Relaxed point defects in Ta2O5 (Pmmn)

Each is one defect in a periodic cell, named by the atoms that it adds and removes. Nearby atoms may have rearranged, and its site needn't be the most stable one. Unless it was free, the lattice is the bulk crystal's, which may come from another functional.

Zr in place of one Ta atom (O80Ta31Zr, charge -1), loosely relaxed in r2SCAN:
112
Lattice="-7.6727 0 7.7525 7.6727 0 7.7525 0 13.0036 0" pbc="T T T"
O 0.948 5.286 1.932
O 1.107 1.329 2.013
O -1.012 7.813 1.952
O -0.9 11.692 1.956
Ta -2.879 1.356 3.83
Ta -2.921 5.15 3.834
Ta 0.916 5.152 3.83
O -0.934 0.84 3.888
O 2.917 0.821 3.897
Ta 0.954 1.362 3.877
O -2.947 3.251 3.87
O 0.87 3.271 3.883
O 2.85 5.649 3.875
O -0.992 5.667 3.876
O -2.912 7.343 3.87
O 0.925 7.37 3.886
Ta -0.987 7.856 3.912
Ta 2.848 7.864 3.907
O 2.859 9.749 3.881
O -0.978 9.753 3.885
Ta -0.944 11.648 3.918
Ta 2.891 11.658 3.922
O -2.85 12.154 3.869
O 0.984 12.161 3.898
O -2.792 1.308 5.793
O 1.094 1.342 5.822
O 4.874 1.314 5.793
O -2.879 5.19 5.796
O 0.951 5.241 5.799
O 4.81 5.19 5.795
O -4.822 7.778 5.819
O -1.021 7.809 5.824
O 2.852 7.78 5.821
O 2.935 11.65 5.825
O -4.732 11.665 5.82
O -0.907 11.688 5.826
O -4.697 0.768 7.749
O -0.917 0.828 7.745
O 2.915 0.807 7.747
O 6.685 0.775 7.741
Ta -2.855 1.342 7.708
Ta 0.971 1.345 7.749
Ta 4.801 1.343 7.708
O -2.936 3.242 7.734
O 4.752 3.245 7.734
O 0.891 3.254 7.747
Ta -2.919 5.139 7.71
Ta 0.924 5.138 7.709
Ta 4.764 5.141 7.71
Ta -6.753 5.172 7.709
O -0.988 5.649 7.743
O 2.858 5.635 7.742
O -4.817 5.662 7.744
O 6.682 5.687 7.744
O 0.93 7.345 7.744
O -6.744 7.419 7.746
O -4.729 9.744 7.75
O -6.681 12.069 7.749
O 0.99 12.158 7.746
Zr -6.701 1.361 7.759
O -6.81 3.346 7.758
O -2.901 7.333 7.754
O 4.759 7.338 7.754
Ta -0.98 7.839 7.788
Ta 2.851 7.847 7.783
Ta -4.811 7.866 7.784
Ta 6.682 7.868 7.79
O -0.941 9.736 7.757
O 2.848 9.733 7.753
O 6.641 9.754 7.756
Ta -0.93 11.627 7.792
Ta 2.894 11.636 7.795
Ta -4.768 11.656 7.797
Ta 6.729 11.656 7.794
O -2.819 12.13 7.758
O 4.803 12.129 7.759
O -2.786 1.316 9.676
O 1.093 1.324 9.658
O 4.882 1.323 9.675
O -2.877 5.183 9.673
O 4.808 5.182 9.673
O 0.952 5.259 9.665
O -4.829 7.785 9.7
O -1.012 7.807 9.698
O 2.843 7.781 9.697
O 2.919 11.645 9.703
O -4.741 11.657 9.708
O -0.891 11.691 9.702
O -0.933 0.841 11.615
O 2.917 0.819 11.588
Ta -2.88 1.357 11.586
Ta 0.954 1.361 11.622
O -2.946 3.251 11.618
O 0.86 3.269 11.564
Ta -2.921 5.15 11.586
Ta 0.915 5.15 11.583
O 2.85 5.648 11.613
O -0.992 5.668 11.614
O -2.912 7.345 11.623
O 0.926 7.369 11.624
O 2.861 9.748 11.635
O -0.977 9.752 11.627
O -2.849 12.156 11.624
O 0.983 12.163 11.63
Ta -0.988 7.855 11.664
Ta 2.848 7.863 11.66
Ta -0.944 11.647 11.669
Ta 2.89 11.658 11.673
O 1.123 1.371 13.478
O 0.949 5.264 13.534
O -1.018 7.812 13.573
O -0.911 11.689 13.572

Zr in place of one Ta atom (O80Ta31Zr, charge +1), loosely relaxed in r2SCAN:
112
Lattice="-7.6727 0 7.7525 7.6727 0 7.7525 0 13.0036 0" pbc="T T T"
O 0.956 2.43 1.525
O -0.92 7.791 1.899
O -0.941 11.691 1.883
O 0.958 5.176 2.012
O -0.919 0.913 3.76
O 2.838 0.913 3.76
Ta -0.962 7.856 3.752
Ta 2.882 7.856 3.752
O -0.955 9.759 3.85
Ta -0.956 11.65 3.751
Ta 2.876 11.65 3.751
O -2.862 12.164 3.85
O 0.96 12.248 3.77
O -2.896 3.256 3.913
O -0.961 5.668 3.904
O 2.879 5.668 3.904
O 0.96 7.346 3.89
O -2.884 7.352 3.855
O 2.875 9.759 3.85
Ta -2.873 1.37 3.955
O 0.961 3.261 3.986
Ta -2.88 5.156 4.019
Ta 0.96 1.386 4.1
Ta 0.96 5.174 4.052
O -0.883 11.736 5.749
O 2.801 11.736 5.749
O -2.806 1.26 5.826
O 4.723 1.26 5.826
O -4.804 7.791 5.778
O -0.962 7.791 5.773
O 2.88 7.79 5.773
O -4.796 11.694 5.767
O 0.96 1.286 5.871
O -2.865 5.203 5.875
O 0.959 5.173 5.894
O 4.783 5.203 5.875
Ta -4.753 7.829 7.63
Ta -0.947 7.826 7.627
Ta 2.865 7.825 7.627
Ta 6.671 7.829 7.63
Ta -4.746 11.6 7.632
Ta -0.936 11.614 7.626
Ta 2.854 11.613 7.626
Ta 6.663 11.599 7.632
Zr -6.714 1.178 7.679
O -6.714 7.321 7.727
O 0.959 7.307 7.734
O -4.685 9.713 7.734
O -0.926 9.728 7.712
O 2.844 9.728 7.712
O 6.602 9.713 7.735
O -6.714 12.031 7.72
O -2.831 12.094 7.725
O 4.748 12.094 7.725
O -4.717 0.738 7.764
O 6.635 0.738 7.762
O -0.937 0.822 7.753
O 2.855 0.822 7.753
Ta -2.853 1.327 7.839
Ta 4.771 1.327 7.839
O -2.888 3.225 7.77
O 0.959 3.224 7.803
O 4.806 3.225 7.77
O -0.957 5.633 7.784
O 2.875 5.633 7.784
O -4.777 5.66 7.78
O 6.695 5.66 7.78
O -2.86 7.327 7.76
O 4.778 7.327 7.76
O 0.959 12.16 7.751
Ta 0.959 1.33 7.923
Ta -2.867 5.114 7.895
Ta 0.959 5.128 7.93
Ta 4.785 5.114 7.894
Ta -6.713 5.263 7.927
O -6.713 3.252 8.026
O -4.814 11.691 9.636
O -0.922 11.706 9.646
O 2.84 11.705 9.646
O -2.826 1.273 9.713
O 0.959 1.271 9.743
O 4.744 1.273 9.713
O -4.835 7.792 9.652
O -0.922 7.791 9.653
O 2.841 7.791 9.653
O -2.865 5.188 9.751
O 0.959 5.207 9.773
O 4.784 5.188 9.751
O 0.961 3.26 11.503
Ta -0.95 7.855 11.506
Ta 2.869 7.854 11.506
Ta -0.961 11.653 11.51
Ta 2.881 11.653 11.51
O -2.87 7.352 11.608
O -0.961 9.753 11.598
O 2.883 9.753 11.598
O -2.892 12.163 11.603
O -0.958 0.853 11.663
O 2.877 0.853 11.662
Ta -2.881 1.37 11.708
Ta 0.96 1.37 11.709
O -2.856 3.256 11.666
O -0.948 5.652 11.694
O 2.867 5.652 11.694
O 0.959 7.315 11.668
O 0.959 12.189 11.652
Ta 0.96 5.121 11.807
Ta -2.874 5.156 11.772
O -0.951 7.791 13.53
O -0.959 11.693 13.519
O 0.959 1.617 13.55
O 0.959 4.905 13.688
